Computed properties of HgZnPI (Pmm2)

This crystal was built from HgZnPBr (Pmm2; itself a randomly generated crystal) by replacing Br by I.

Method
The geometry is from PBEsol (VASP, 450 eV cutoff) under symmetry constraints. Single-point runs followed with the hybrid HSE06@PBE (GPAW). Values from the machine-learned potential PET-OMAD-S+D3(BJ) follow a separate relaxation.

Computing times, on virtual CPUs of a shared server
Method | k-points | One run
PBEsol (VASP) | 7×7×5 | not given
r2SCAN (Quantum ESPRESSO) | 7×7×5 | 5.5 min on 4 CPUs
HSE06@PBE (GPAW) | 4×4×3 | not given
PET-OMAD-S+D3(BJ) | n/a | under 1 s on 1 CPU
One run is the wall time to compute the 4-atom cell from scratch, at fixed geometry with those k-points, plus any analysis of its bands, orbitals and charges, which differs between methods.

Spin-orbit coupling is left out of the properties listed below, though the crystal holds Hg and I. The formation energy's elemental references include the I2 molecule and orthorhombic P.

Properties
Property | Method and value
Band gap (eV) | PBEsol gives 1.16, HSE06@PBE gives 2.09
Formation energy (eV/atom) | PBEsol gives −0.261, PET-OMAD-S+D3(BJ) gives −0.261
Volume per atom (Å³) | PBEsol gives 28.06, PET-OMAD-S+D3(BJ) gives 26.82
Bulk modulus (GPa) | PBEsol gives 41, PET-OMAD-S+D3(BJ) gives 46
Harmonic-mean electron mass (m_e) | PBEsol gives 0.151

In PBEsol the gap is direct; the valence edge is mainly I p and P p. PBE in the program GPAW disagrees on the volume per atom, giving 30.03 Å³.

Stability
At 0 K, PBEsol finds no imaginary vibration at the zone centre.

Structure
data_HgZnPI
_symmetry_space_group_name_H-M 'Pmm2'
_symmetry_Int_Tables_number 25
_cell_length_a 4.11
_cell_length_b 4.427
_cell_length_c 6.167
_cell_angle_alpha 90
_cell_angle_beta 90
_cell_angle_gamma 90
loop_
_atom_site_label
_atom_site_fract_x
_atom_site_fract_y
_atom_site_fract_z
P1 0 0.5 0.6938
Zn1 0.5 0.5 0.8684
I1 0.5 0 0.1424
Hg1 0 0 0.5316